Relaxed structures from a DFT study of these cases:
- the reaction O-H* + Ru(tmm)(CO)3 → O-Ru(CO)3(tmm·H)* (Ru(tmm)(CO)3 = tricarbonyl(trimethylenemethane)ruthenium) at a full inhibitor layer of butanethiol (bound by BuSH + OH* → C4H9S* + H2O; 2.7 per nm²), less one molecule per cell, on amorphous TiO2 with 4.1 OH per nm²
- the reaction Ru(tmm)(CO)3 → Ru(tmm)(CO)2* + CO (Ru(tmm)(CO)3 = tricarbonyl(trimethylenemethane)ruthenium) at a full inhibitor layer of butanethiol (bound by BuSH + OH* → C4H9S* + H2O; 2.7 per nm²), less one molecule per cell, on amorphous TiO2 with 4.1 OH per nm²
- tricarbonyl(trimethylenemethane)ruthenium adsorbed on a full inhibitor layer of butanethiol (bound by BuSH + OH* → C4H9S* + H2O; 2.7 per nm²) on amorphous TiO2 with 4.1 OH per nm²
- the reaction [C4H9S]* + Ru(tmm)(CO)3 → [C4H9S]Ru(tmm)(CO)2* + CO (Ru(tmm)(CO)3 = tricarbonyl(trimethylenemethane)ruthenium) at a full inhibitor layer of butanethiol (bound by BuSH + OH* → C4H9S* + H2O; 2.7 per nm²), less one molecule per cell, on amorphous TiO2 with 4.1 OH per nm²
- the reaction O-H* + Ru(tmm)(CO)3 → O-Ru(CO)3(tmm·H)* (Ru(tmm)(CO)3 = tricarbonyl(trimethylenemethane)ruthenium) at a full inhibitor layer of butanethiol (bound by BuSH + OH* → C4H9S* + H2O; 2.7 per nm²) on amorphous TiO2 with 4.1 OH per nm²
- the reaction Ru(tmm)(CO)3 → Ru(tmm)(CO)2* + CO (Ru(tmm)(CO)3 = tricarbonyl(trimethylenemethane)ruthenium) at a full inhibitor layer of butanethiol (bound by BuSH + OH* → C4H9S* + H2O; 2.7 per nm²) on amorphous TiO2 with 4.1 OH per nm²
- the reaction [C4H9S]* + Ru(tmm)(CO)3 → [C4H9S]Ru(tmm)(CO)2* + CO (Ru(tmm)(CO)3 = tricarbonyl(trimethylenemethane)ruthenium) at a full inhibitor layer of butanethiol (bound by BuSH + OH* → C4H9S* + H2O; 2.7 per nm²) on amorphous TiO2 with 4.1 OH per nm²
- tricarbonyl(trimethylenemethane)ruthenium adsorbed on a full inhibitor layer of butanethiol (bound by BuSH + OH* → C4H9S* + H2O; 2.7 per nm²), less one molecule per cell, on amorphous TiO2 with 4.1 OH per nm²

They can include metastable forms and reference structures, such as a clean host or a free molecule. Learned potentials proposed many of the starting structures, and made any amorphous part.

A slab (C23H44O74RuS4Ti36), relaxed in r2SCAN+rVV10 with the first 47 atoms held:
182
Lattice="13 0 0 -6.5 11.2583 0 0 0 32.5" pbc="T T F"
O 7.145 3.862 6
O -3.152 5.491 6.403
O 4.19 3.112 6.476
O 3.922 0.177 6.751
Ti 8.773 4.061 6.781
O -2.293 8.465 6.923
O 9.6 2.466 7.042
Ti 5.65 3.967 7.07
Ti -2.344 6.75 7.476
Ti 3.905 1.723 7.724
O 5.365 5.664 7.66
Ti -2.189 10.043 7.885
O -0.652 6.258 7.987
Ti 9.406 1.253 8.396
O 8.118 4.448 8.43
O 4.618 8.38 8.356
O 4.009 11.092 8.418
O 5.609 2.754 8.466
O 7.615 0.843 8.588
O 2.293 1.978 8.579
O -0.467 9.516 8.633
O -3.709 9.711 8.83
Ti 5.281 6.845 9.042
O 4.681 0.531 9.054
O -3.212 6.684 9.059
O 7.301 7.459 9.077
O 1.489 4.777 9.332
O 6.505 10.214 9.358
Ti 4.756 9.804 9.48
Ti 6.247 1.338 9.596
Ti 8.244 5.801 9.605
Ti 0.101 5.889 9.558
Ti -5.105 9.102 9.731
O 9.809 2.031 9.945
O 3.756 6.204 9.909
Ti 1.299 1.832 10.098
Ti 0.307 9.35 10.187
O 2.165 9.78 10.227
O -0.526 1.768 10.281
O 6.402 5.481 10.282
O 0.693 7.411 10.531
Ti 2.87 4.807 10.566
O -1.097 5.112 10.661
O 4.293 3.589 10.766
O 5.373 8.192 10.752
O -0.17 11.157 10.923
O 1.778 0.325 10.963
O 6.788 2.585 11.097
Ti 10.99 1.417 11.2
O 8.912 5.048 11.158
O 1.797 3.093 11.328
O -1.335 8.963 11.347
O 4.389 10.722 11.251
O -4.431 8.724 11.429
Ti 5.795 4.269 11.454
Ti -2.441 4.931 11.839
Ti 2.688 10.117 11.937
O 1.945 5.516 12.105
O 8.821 0.703 12.208
O 10.693 3.043 12.166
O 4.642 5.62 12.309
Ti 1.536 7.311 12.281
O 3.144 8.165 12.329
Ti -2.873 8.552 12.283
Ti 5.093 7.534 12.383
O 0.962 9.342 12.449
O -2.409 6.759 12.507
Ti 2.207 0.09 12.722
Ti 7.489 1.831 12.675
Ti -0.716 10.386 12.699
O -2.677 10.518 12.77
O 6.81 6.955 12.983
O 11.919 1.184 13.073
Ti 1.871 3.419 13.204
O 6.215 3.961 13.368
O 5.561 9.019 13.433
O 6.271 0.76 13.456
O 2.283 1.671 13.521
O -5.51 10.369 13.645
O -2.141 4.752 13.785
Ti -1.457 2.966 13.898
O 0.546 6.944 13.865
O 0.272 3.6 13.982
H 0.371 6.007 14.049
O -3.713 8.196 14.029
Ti 7.354 8.334 13.994
Ti 5.531 10.843 13.98
O 8.302 2.709 14.1
Ti 4.699 5.061 14.14
O -0.951 9.361 14.234
O 3.644 10.522 14.164
O 3.186 4.103 14.251
Ti -2.857 6.442 14.4
O 4.283 6.828 14.486
H 7.217 0.329 14.899
Ti 7.402 4.306 15.019
O 8.593 5.621 14.977
O 10.672 2.443 15.385
Ti -0.213 8.224 15.402
O 7.99 0.347 15.498
O -1.599 6.902 15.521
H 4.568 2.266 15.554
O 5.876 5.133 15.615
O 1.536 8.838 15.58
O 6.811 7.974 15.655
H 2.142 1.669 15.769
Ti 8.952 1.988 15.823
Ti 2.858 10.008 15.751
H -4.699 10.397 15.844
S 12.682 0.269 16.073
Ti 5.088 7.392 16.063
H -2.478 11.194 16.133
O 4.164 8.885 16.393
O 7.982 3.307 16.501
C 4.654 1.937 16.594
O 0.911 5.732 16.566
C -5.107 11.093 16.576
C 2.27 1.081 16.677
C 3.751 0.734 16.836
H 5.7 1.684 16.787
H -2.966 8.788 16.834
H 4.394 2.783 17.237
H 1.943 1.715 17.505
H -5.195 10.56 17.526
S 9.742 0.431 17.632
C 0.74 5.234 17.587
S -0.669 8.966 17.554
H 8.183 7.384 17.677
H 3.938 0.332 17.836
H -0.605 2.32 17.762
C -2.462 8.701 17.799
H 7.34 0.167 17.897
H -2.455 6.557 17.869
S 4.573 6.224 17.99
H -2.159 4.162 18.165
H -2.798 9.538 18.417
C -2.822 7.39 18.473
H 3.093 8.056 18.527
C 8.17 0.327 18.589
C 8.666 7.299 18.658
H 6.2 8.585 18.662
C -0.265 2.414 18.785
H 7.93 2.455 18.801
H 8.45 5.14 18.759
H 4.984 9.839 18.779
H 0.375 1.619 19.149
C 3.706 7.377 19.124
C -1.79 4.223 19.183
H -4.663 8.169 19.237
H 1.752 10.69 19.209
Ru 0.434 4.48 19.317
C 8.191 6.026 19.344
C 7.955 1.568 19.441
H -2.315 7.328 19.442
C 5.566 9.128 19.372
H 5.821 1.32 19.541
H 7.106 6.03 19.455
C -1.084 3.109 19.723
C 2.238 3.944 19.669
H 3.035 6.742 19.705
O 3.281 3.531 19.893
H -2.34 4.871 19.851
H -5.84 10.527 19.869
H 8.802 1.699 20.124
C 4.633 8.141 20.059
C 6.653 1.49 20.234
C 0.437 6.164 20.229
H 8.633 5.918 20.339
H 6.307 3.624 20.364
C 6.438 9.877 20.371
H 5.221 7.426 20.646
O 0.41 7.145 20.818
H 3.999 8.681 20.774
H 6.682 0.623 20.902
C 6.405 2.764 21.031
C -0.491 3.324 21.006
H 7.001 9.185 21.003
H 5.831 10.506 21.028
H 0.154 2.557 21.416
H 5.488 2.696 21.618
H 7.233 2.963 21.716
H -1.01 3.946 21.724

A slab (C23H44O74RuS4Ti36), relaxed in r2SCAN+rVV10 with the first 47 atoms held:
182
Lattice="13 0 0 -6.5 11.2583 0 0 0 32.5" pbc="T T F"
O 7.145 3.862 6
O -3.152 5.491 6.403
O 4.19 3.112 6.476
O 3.922 0.177 6.751
Ti 8.773 4.061 6.781
O -2.293 8.465 6.923
O 9.6 2.466 7.042
Ti 5.65 3.967 7.07
Ti -2.344 6.75 7.476
Ti 3.905 1.723 7.724
O 5.365 5.664 7.66
Ti -2.189 10.043 7.885
O -0.652 6.258 7.987
Ti 9.406 1.253 8.396
O 8.118 4.448 8.43
O 4.618 8.38 8.356
O 4.009 11.092 8.418
O 5.609 2.754 8.466
O 7.615 0.843 8.588
O 2.293 1.978 8.579
O -0.467 9.516 8.633
O -3.709 9.711 8.83
Ti 5.281 6.845 9.042
O 4.681 0.531 9.054
O -3.212 6.684 9.059
O 7.301 7.459 9.077
O 1.489 4.777 9.332
O 6.505 10.214 9.358
Ti 4.756 9.804 9.48
Ti 6.247 1.338 9.596
Ti 8.244 5.801 9.605
Ti 0.101 5.889 9.558
Ti -5.105 9.102 9.731
O 9.809 2.031 9.945
O 3.756 6.204 9.909
Ti 1.299 1.832 10.098
Ti 0.307 9.35 10.187
O 2.165 9.78 10.227
O -0.526 1.768 10.281
O 6.402 5.481 10.282
O 0.693 7.411 10.531
Ti 2.87 4.807 10.566
O -1.097 5.112 10.661
O 4.293 3.589 10.766
O 5.373 8.192 10.752
O -0.17 11.157 10.923
O 1.778 0.325 10.963
O 6.781 2.577 11.1
Ti 10.99 1.411 11.194
O 8.91 5.053 11.162
O 4.381 10.72 11.249
O 1.805 3.088 11.33
O -1.362 8.974 11.297
O -4.403 8.739 11.432
Ti 5.794 4.269 11.452
Ti -2.444 4.946 11.839
Ti 2.68 10.119 11.946
O 10.697 3.047 12.15
O 1.942 5.518 12.098
O 8.809 0.709 12.207
O 4.638 5.62 12.31
Ti 1.528 7.305 12.289
O 3.133 8.159 12.332
Ti -2.846 8.572 12.308
Ti 5.081 7.535 12.38
O 0.949 9.348 12.441
O -2.401 6.765 12.522
Ti 2.168 0.078 12.733
Ti 7.478 1.831 12.686
Ti -0.734 10.41 12.653
O -2.687 10.571 12.743
O 6.797 6.955 12.971
O 11.907 1.164 13.072
Ti 1.856 3.402 13.204
O 6.221 3.956 13.358
O 6.274 0.736 13.478
O 5.534 9.012 13.452
O 2.19 1.653 13.551
O -5.526 10.34 13.674
O -2.183 4.747 13.79
Ti -1.477 2.975 13.875
O 0.243 3.634 13.943
O 0.576 6.913 13.896
H 0.353 5.978 14.037
O -3.737 8.182 14.046
Ti 7.338 8.321 13.998
Ti 5.501 10.841 13.994
O 8.281 2.699 14.113
Ti 4.696 5.041 14.136
O -1.073 9.217 14.057
O 3.593 10.495 14.137
O 3.203 4.055 14.235
Ti -2.873 6.445 14.411
O 4.258 6.796 14.515
H 7.203 0.329 14.921
Ti 7.401 4.295 15.029
O 8.582 5.625 14.991
O 10.645 2.386 15.328
Ti -0.281 8.251 15.337
O 7.969 0.347 15.529
O -1.593 6.888 15.535
O 5.858 5.08 15.619
O 1.466 8.883 15.557
O 6.78 7.938 15.654
Ti 2.829 10.013 15.738
H 2.775 1.357 15.801
Ti 8.939 1.976 15.845
S 12.656 0.4 16.044
Ti 5.062 7.388 16.079
H -5.046 10.046 16.157
H -2.922 11.103 16.165
O 4.137 8.887 16.399
O 7.976 3.302 16.515
C 3.156 0.748 16.624
H 1.319 2.839 16.635
H 5.065 1.783 16.675
H -3.156 8.742 16.796
C -5.527 10.702 16.881
H -1.021 3.259 17.046
C 1.55 3.815 17.04
H 2.575 4.153 16.953
C 0.509 4.789 17.073
S -0.863 9.261 17.341
C 4.26 1.498 17.358
C -0.784 4.26 17.381
C 2.004 0.355 17.542
H -1.62 4.932 17.51
S 9.775 0.448 17.627
H 1.882 6.373 17.601
H 6.956 10.074 17.608
C 0.864 6.018 17.71
H 8.314 7.084 17.732
C -2.579 8.764 17.724
H 3.885 2.409 17.83
H 1.524 1.25 17.939
H -2.202 6.671 17.865
H 0.103 6.763 17.91
H 7.362 0.416 17.996
S 4.691 6.219 18.039
H 4.702 0.874 18.14
H -2.979 9.568 18.343
H -4.105 11.089 18.42
C -2.692 7.442 18.459
C 8.24 0.363 18.645
H 3.377 8.151 18.633
H 9.119 4.905 18.676
C 8.85 7.057 18.688
H 1.637 9.49 18.796
H 6.329 8.452 18.91
Ru 0.667 4.225 19.073
C 3.841 7.353 19.209
H 5.205 9.761 19.237
H 8.257 1.254 19.277
C 8.696 5.68 19.321
H 8.38 7.812 19.326
H -2.159 7.501 19.414
H 7.643 5.435 19.474
C 1.718 10.349 19.472
C 0.14 2.479 19.627
H 3.048 6.763 19.67
C 5.758 8.939 19.708
H -0.375 10.523 19.916
O -0.256 1.455 19.954
C 2.33 4.249 20.028
H 2.665 10.24 20.012
H 9.206 5.63 20.286
C 4.771 7.926 20.266
H -5.567 10.176 20.334
C -0.381 5.112 20.403
H 0.303 8.159 20.365
C 0.553 10.303 20.454
O 3.324 4.205 20.594
H 5.308 7.112 20.765
C 6.706 9.484 20.765
H 4.149 8.405 21.034
C 0.446 8.938 21.119
O -1.007 5.656 21.193
H 0.675 11.089 21.207
H 7.256 8.675 21.252
H 6.16 10.029 21.539
H 1.356 8.698 21.675
H -0.393 8.887 21.814

A slab (C23H44O74RuS4Ti36), relaxed in r2SCAN+rVV10 with the first 47 atoms held:
182
Lattice="13 0 0 -6.5 11.2583 0 0 0 32.5" pbc="T T F"
O 7.145 3.862 6
O -3.152 5.491 6.403
O 4.19 3.112 6.476
O 3.922 0.177 6.751
Ti 8.773 4.061 6.781
O -2.293 8.465 6.923
O 9.6 2.466 7.042
Ti 5.65 3.967 7.07
Ti -2.344 6.75 7.476
Ti 3.905 1.723 7.724
O 5.365 5.664 7.66
Ti -2.189 10.043 7.885
O -0.652 6.258 7.987
Ti 9.406 1.253 8.396
O 8.118 4.448 8.43
O 4.618 8.38 8.356
O 4.009 11.092 8.418
O 5.609 2.754 8.466
O 7.615 0.843 8.588
O 2.293 1.978 8.579
O -0.467 9.516 8.633
O -3.709 9.711 8.83
Ti 5.281 6.845 9.042
O 4.681 0.531 9.054
O -3.212 6.684 9.059
O 7.301 7.459 9.077
O 1.489 4.777 9.332
O 6.505 10.214 9.358
Ti 4.756 9.804 9.48
Ti 6.247 1.338 9.596
Ti 8.244 5.801 9.605
Ti 0.101 5.889 9.558
Ti -5.105 9.102 9.731
O 9.809 2.031 9.945
O 3.756 6.204 9.909
Ti 1.299 1.832 10.098
Ti 0.307 9.35 10.187
O 2.165 9.78 10.227
O -0.526 1.768 10.281
O 6.402 5.481 10.282
O 0.693 7.411 10.531
Ti 2.87 4.807 10.566
O -1.097 5.112 10.661
O 4.293 3.589 10.766
O 5.373 8.192 10.752
O -0.17 11.157 10.923
O 1.778 0.325 10.963
O 6.786 2.581 11.099
Ti 10.99 1.416 11.199
O 8.909 5.046 11.157
O 1.798 3.087 11.337
O -1.342 8.965 11.335
O 4.389 10.721 11.253
O -4.425 8.723 11.428
Ti 5.796 4.268 11.453
Ti -2.444 4.934 11.838
Ti 2.686 10.116 11.934
O 1.949 5.519 12.101
O 8.821 0.701 12.213
O 10.692 3.044 12.162
O 4.646 5.624 12.312
Ti 1.538 7.311 12.272
O 3.147 8.171 12.337
Ti -2.869 8.556 12.288
Ti 5.092 7.539 12.385
O 0.961 9.342 12.442
O -2.415 6.759 12.507
Ti 2.203 0.096 12.725
Ti 7.484 1.825 12.679
Ti -0.718 10.379 12.695
O -2.68 10.529 12.765
O 6.808 6.96 12.987
O 11.923 1.187 13.073
Ti 1.87 3.408 13.214
O 6.219 3.956 13.364
O 5.553 9.021 13.439
O 6.276 0.745 13.466
O 2.268 1.664 13.557
O -5.516 10.366 13.636
O -2.146 4.752 13.782
O 0.509 6.938 13.822
Ti -1.458 2.968 13.891
O 0.269 3.612 13.987
H 0.351 5.998 14.004
O -3.718 8.194 14.032
Ti 7.351 8.337 13.997
Ti 5.528 10.847 13.985
O 8.299 2.698 14.105
Ti 4.701 5.062 14.141
O 3.186 4.103 14.249
O -0.982 9.306 14.192
O 3.651 10.533 14.191
Ti -2.865 6.442 14.401
O 4.286 6.818 14.51
H 7.225 0.327 14.902
Ti 7.402 4.295 15.018
O 8.591 5.614 14.968
O 10.673 2.441 15.377
Ti -0.221 8.199 15.384
O 7.99 0.35 15.512
O -1.601 6.872 15.536
O 1.507 8.875 15.54
O 5.877 5.116 15.615
H 4.477 2.413 15.655
O 6.809 7.986 15.662
Ti 8.956 1.985 15.83
Ti 2.853 10.005 15.764
H -4.7 10.437 15.757
H 3.951 0.02 15.864
H 2.058 1.756 15.95
S 12.678 0.271 16.087
Ti 5.103 7.387 16.086
O 1.079 6.076 16.448
O 4.132 8.853 16.418
O 7.985 3.302 16.504
C -5.11 11.064 16.547
C 4.645 1.911 16.612
C 3.753 0.682 16.718
C 2.266 1.04 16.747
H 5.7 1.633 16.673
H 4.446 2.636 17.406
H -0.865 2.927 17.351
H -3.1 9.12 17.407
H -5.187 10.453 17.449
C 0.824 5.59 17.461
S -0.7 8.976 17.523
H 4.02 0.107 17.607
H -2.547 7.459 17.613
S 9.728 0.424 17.655
H 2.014 1.538 17.689
H -2.164 4.994 17.703
H 7.317 0.222 17.88
C -2.409 8.481 17.963
S 4.771 6.231 18.063
C -0.629 2.937 18.407
C 8.139 0.347 18.588
H 6.489 8.65 18.598
H 5.16 9.795 18.604
H 3.302 8.042 18.688
H -0.154 2.042 18.79
H 7.987 2.48 18.834
C -1.91 4.947 18.756
Ru 0.305 4.846 19.126
C 3.986 7.396 19.243
H 1.684 10.698 19.195
C -1.436 3.712 19.294
C 5.811 9.206 19.257
H 5.797 1.431 19.441
H -2.437 5.634 19.408
C 7.941 1.581 19.456
C -2.652 8.583 19.462
C 1.984 4.042 19.584
H -3.336 10.618 19.602
H -5.786 10.842 19.578
H -3.654 8.182 19.666
H -1.595 10.431 19.703
O 2.955 3.501 19.856
H 3.392 6.765 19.906
H -1.941 7.933 19.982
C -2.544 9.993 20.028
C 0.523 6.467 20.127
C 4.971 8.221 20.06
C 6.598 1.547 20.18
H 8.758 1.657 20.182
C 6.609 10.139 20.157
H 6.344 3.691 20.349
C -0.961 3.774 20.641
H 5.625 7.551 20.628
H 6.551 0.664 20.828
O 0.645 7.413 20.76
H 4.381 8.78 20.8
H 7.284 9.583 20.811
H 5.943 10.729 20.793
C 6.356 2.81 20.996
H -0.486 2.898 21.066
H -1.458 4.436 21.341
H 5.397 2.769 21.515
C -2.62 10.022 21.548
H 7.14 2.95 21.744
H -3.553 9.582 21.909
H -2.564 11.043 21.93
H -1.796 9.454 21.986

A slab (C16H38O71S4Ti36), relaxed in r2SCAN+rVV10 with the first 47 atoms held:
165
Lattice="13 0 0 -6.5 11.2583 0 0 0 30" pbc="T T F"
O 7.145 3.862 6
O -3.152 5.491 6.403
O 4.19 3.112 6.476
O 3.922 0.177 6.751
Ti 8.773 4.061 6.781
O -2.293 8.465 6.923
O 9.6 2.466 7.042
Ti 5.65 3.967 7.07
Ti -2.344 6.75 7.475
Ti 3.905 1.723 7.724
O 5.365 5.664 7.66
Ti -2.189 10.043 7.885
O -0.652 6.258 7.987
Ti 9.406 1.253 8.396
O 8.118 4.448 8.43
O 4.618 8.38 8.356
O 4.009 11.092 8.418
O 5.609 2.754 8.466
O 7.615 0.843 8.588
O 2.293 1.978 8.579
O -0.467 9.516 8.633
O -3.709 9.711 8.83
Ti 5.281 6.845 9.042
O 4.681 0.531 9.054
O -3.212 6.684 9.059
O 7.301 7.459 9.077
O 1.489 4.777 9.332
O 6.505 10.214 9.357
Ti 4.756 9.804 9.48
Ti 6.247 1.338 9.596
Ti 8.244 5.801 9.605
Ti 0.101 5.889 9.558
Ti -5.105 9.102 9.731
O 9.809 2.031 9.945
O 3.756 6.204 9.909
Ti 1.299 1.832 10.098
Ti 0.307 9.35 10.187
O 2.165 9.78 10.227
O -0.526 1.768 10.281
O 6.402 5.481 10.282
O 0.693 7.411 10.531
Ti 2.87 4.807 10.566
O -1.097 5.112 10.661
O 4.293 3.589 10.766
O 5.373 8.192 10.752
O -0.17 11.157 10.923
O 1.778 0.325 10.963
O 6.789 2.586 11.091
Ti 10.989 1.411 11.197
O 8.91 5.047 11.158
O 1.802 3.086 11.336
O -1.334 8.963 11.345
O 4.389 10.717 11.252
O -4.429 8.714 11.428
Ti 5.795 4.269 11.452
Ti -2.443 4.924 11.835
Ti 2.683 10.119 11.94
O 1.941 5.518 12.101
O 8.822 0.703 12.207
O 10.692 3.038 12.163
O 4.64 5.623 12.311
Ti 1.538 7.312 12.286
O 3.144 8.16 12.332
Ti -2.87 8.55 12.281
Ti 5.093 7.533 12.381
O -2.401 6.755 12.504
O 0.961 9.346 12.452
Ti 2.201 0.096 12.724
Ti 7.491 1.836 12.671
Ti -0.723 10.398 12.689
O -2.682 10.524 12.757
O 6.813 6.953 12.978
O 11.912 1.177 13.067
Ti 1.871 3.408 13.213
O 6.22 3.96 13.36
O 5.556 9.011 13.441
O 6.269 0.769 13.452
O 2.266 1.661 13.556
O -5.522 10.363 13.626
O -2.145 4.744 13.778
Ti -1.46 2.955 13.895
O 0.586 6.953 13.901
O 0.266 3.603 13.976
H 0.315 6.028 14.02
O -3.703 8.192 14.027
Ti 7.361 8.334 13.981
Ti 5.523 10.839 13.98
O 8.304 2.709 14.093
Ti 4.701 5.06 14.141
O -0.967 9.381 14.227
O 3.637 10.503 14.163
O 3.192 4.094 14.253
Ti -2.846 6.435 14.393
O 4.288 6.817 14.511
H 7.227 0.323 14.882
Ti 7.409 4.303 15.008
O 8.604 5.618 14.97
O 10.658 2.423 15.371
Ti -0.229 8.253 15.398
O 7.996 0.342 15.486
O -1.548 6.872 15.487
O 5.882 5.123 15.611
O 6.832 7.984 15.649
O 1.516 8.856 15.624
H -4.717 10.453 15.737
Ti 8.944 1.98 15.825
H 4.531 2.322 15.838
Ti 2.872 9.999 15.763
H 2.118 1.716 15.959
S 12.67 0.309 16.065
Ti 5.127 7.388 16.076
H -2.537 11.184 16.096
O 4.174 8.87 16.403
O 7.964 3.298 16.488
C -5.137 11.056 16.54
C 2.239 1.02 16.791
C 4.644 1.832 16.81
C 3.713 0.63 16.9
H 5.688 1.529 16.92
H -3.058 8.474 16.905
H -5.232 10.418 17.42
S 9.724 0.416 17.644
H 4.429 2.578 17.58
S -0.77 8.904 17.56
H 1.91 1.546 17.693
H 8.388 6.664 17.656
H 3.89 0.088 17.834
H -2.135 6.294 17.83
C -2.51 8.407 17.848
H 0.861 11.145 17.831
S 4.815 6.262 18.067
C 8.134 0.177 18.545
C -2.647 7.023 18.464
H 6.564 8.638 18.495
H -2.927 9.164 18.52
H 7.568 2.251 18.635
H 9.224 4.482 18.608
C 8.889 6.623 18.63
H 3.48 8.164 18.717
H 5.36 9.889 18.747
C 8.729 5.232 19.229
H 1.797 10.586 19.213
C 7.709 1.412 19.323
H 7.676 4.956 19.303
H 8.379 7.358 19.263
C 4.114 7.464 19.263
C 6.015 9.185 19.271
H 5.657 0.783 19.387
H -2.139 7.007 19.434
H -5.395 10.646 19.59
H 3.478 6.87 19.921
H 8.502 1.71 20.017
H 5.695 3.212 20.002
C 6.409 1.168 20.084
C 5.171 8.203 20.072
H 9.169 5.181 20.229
C 6.992 9.944 20.16
H 5.823 7.474 20.568
C 5.893 2.438 20.747
H -5.332 9.259 20.679
H 6.562 0.383 20.832
H 4.652 8.749 20.87
H 6.46 10.521 20.92
H 4.967 2.255 21.295
H 6.625 2.84 21.451

A slab (C16H38O71S4Ti36), relaxed in r2SCAN+rVV10 with the first 47 atoms held:
165
Lattice="13 0 0 -6.5 11.2583 0 0 0 30" pbc="T T F"
O 7.145 3.862 6
O -3.152 5.491 6.403
O 4.19 3.112 6.476
O 3.922 0.177 6.751
Ti 8.773 4.061 6.781
O -2.293 8.465 6.923
O 9.6 2.466 7.042
Ti 5.65 3.967 7.07
Ti -2.344 6.75 7.475
Ti 3.905 1.723 7.724
O 5.365 5.664 7.66
Ti -2.189 10.043 7.885
O -0.652 6.258 7.987
Ti 9.406 1.253 8.396
O 8.118 4.448 8.43
O 4.618 8.38 8.356
O 4.009 11.092 8.418
O 5.609 2.754 8.466
O 7.615 0.843 8.588
O 2.293 1.978 8.579
O -0.467 9.516 8.633
O -3.709 9.711 8.83
Ti 5.281 6.845 9.042
O 4.681 0.531 9.054
O -3.212 6.684 9.059
O 7.301 7.459 9.077
O 1.489 4.777 9.332
O 6.505 10.214 9.357
Ti 4.756 9.804 9.48
Ti 6.247 1.338 9.596
Ti 8.244 5.801 9.605
Ti 0.101 5.889 9.558
Ti -5.105 9.102 9.731
O 9.809 2.031 9.945
O 3.756 6.204 9.909
Ti 1.299 1.832 10.098
Ti 0.307 9.35 10.187
O 2.165 9.78 10.227
O -0.526 1.768 10.281
O 6.402 5.481 10.282
O 0.693 7.411 10.531
Ti 2.87 4.807 10.566
O -1.097 5.112 10.661
O 4.293 3.589 10.766
O 5.373 8.192 10.752
O -0.17 11.157 10.923
O 1.778 0.325 10.963
O 6.807 2.568 11.07
Ti 10.97 1.417 11.2
O 8.888 5.045 11.154
O 1.815 3.082 11.336
O -1.372 8.983 11.252
O 4.43 10.7 11.284
Ti 5.81 4.223 11.424
O -4.387 8.872 11.473
Ti -2.458 4.97 11.816
Ti 2.675 10.148 11.953
O 8.894 0.742 12.138
O 10.767 3.082 12.098
O 1.924 5.517 12.094
O 4.632 5.571 12.296
Ti 1.543 7.308 12.282
Ti 5.069 7.468 12.34
O 3.139 8.124 12.286
Ti -2.778 8.639 12.32
O 0.953 9.363 12.449
O -2.443 6.801 12.49
Ti 2.137 0.011 12.717
Ti 7.571 1.885 12.681
Ti -0.675 10.507 12.676
O -2.652 10.666 12.743
O 6.815 6.938 12.939
O 11.769 1.167 13.178
Ti 1.812 3.343 13.207
O 6.125 3.844 13.338
O 5.474 8.927 13.45
O 6.422 0.72 13.53
O 2.114 1.588 13.534
O -2.187 4.787 13.74
O -5.644 10.359 13.713
O 8.429 2.98 13.783
Ti -1.544 3.026 13.877
O -1.177 9.136 13.939
Ti 5.385 10.748 13.893
O 0.19 3.587 13.953
O 0.71 6.981 13.988
Ti 7.323 8.306 13.977
O 3.464 10.368 14.011
Ti 4.664 4.936 14.093
H 0.431 6.061 14.122
O -3.771 8.196 14.065
O 3.143 3.981 14.251
Ti -2.88 6.482 14.38
O 4.194 6.689 14.478
Ti 7.482 4.237 14.903
O 8.632 5.597 15.005
Ti -0.329 8.298 15.269
O -1.501 6.821 15.43
O 10.697 2.704 15.514
O 5.902 5.142 15.509
O 6.77 7.872 15.634
O 1.322 9.164 15.599
Ti 2.973 9.832 15.716
H 1.629 0.734 15.779
Ti 5.135 7.087 16.009
S 11.862 0.078 16.158
H 3.989 1.357 16.235
O 7.911 3.26 16.405
H 0.398 4.798 16.363
O 4.041 8.562 16.352
H -3.972 10.607 16.371
C 2.13 0.33 16.662
Ti 9.501 2.56 16.817
H -3.446 8.384 16.836
H 2 6.721 16.94
H 6.8 9.559 16.93
C 3.275 1.251 17.054
H 2.907 2.25 17.305
S -1.168 8.985 17.345
H 6.602 0.024 17.403
S 9.003 0.286 17.445
C 0.28 4.642 17.438
C 6.447 10.491 17.364
H 0.041 3.582 17.572
H -2.555 7.041 17.554
C -2.749 8.113 17.633
C 1.098 0.143 17.766
H -0.575 5.251 17.751
H 3.817 0.865 17.921
H 2.381 4.417 17.853
C 1.899 6.499 18.011
C 7.299 0.446 18.127
H 0.711 1.118 18.085
S 4.671 6.077 18.058
H 7.098 1.517 18.208
C 1.542 5.03 18.194
H 5.789 10.257 18.204
O 10.14 3.395 18.274
H 7.661 7.983 18.314
H -1.948 3.692 18.378
H 1.077 7.127 18.379
H -4.931 10.955 18.65
C 3.18 6.917 18.72
H 3.333 7.994 18.651
C -3.349 8.444 18.988
H 8.449 6.662 19.133
H -3.473 9.528 19.082
C 8.304 7.747 19.168
H 1.42 4.822 19.264
H 0.872 9.944 19.347
H -1.432 10.914 19.433
C 0.706 11.019 19.478
H 3.135 6.644 19.778
H -2.658 8.145 19.783
H 7.999 0.134 20.135
C -0.655 11.247 20.127
H 5.692 1.062 20.284
H 6.639 7.628 20.548
C 7.601 8.135 20.46
H 7.419 9.212 20.501
H 8.204 7.872 21.333
H -0.662 9.423 21.289
C -0.79 10.497 21.444
H -1.772 10.655 21.894
H -0.035 10.821 22.163
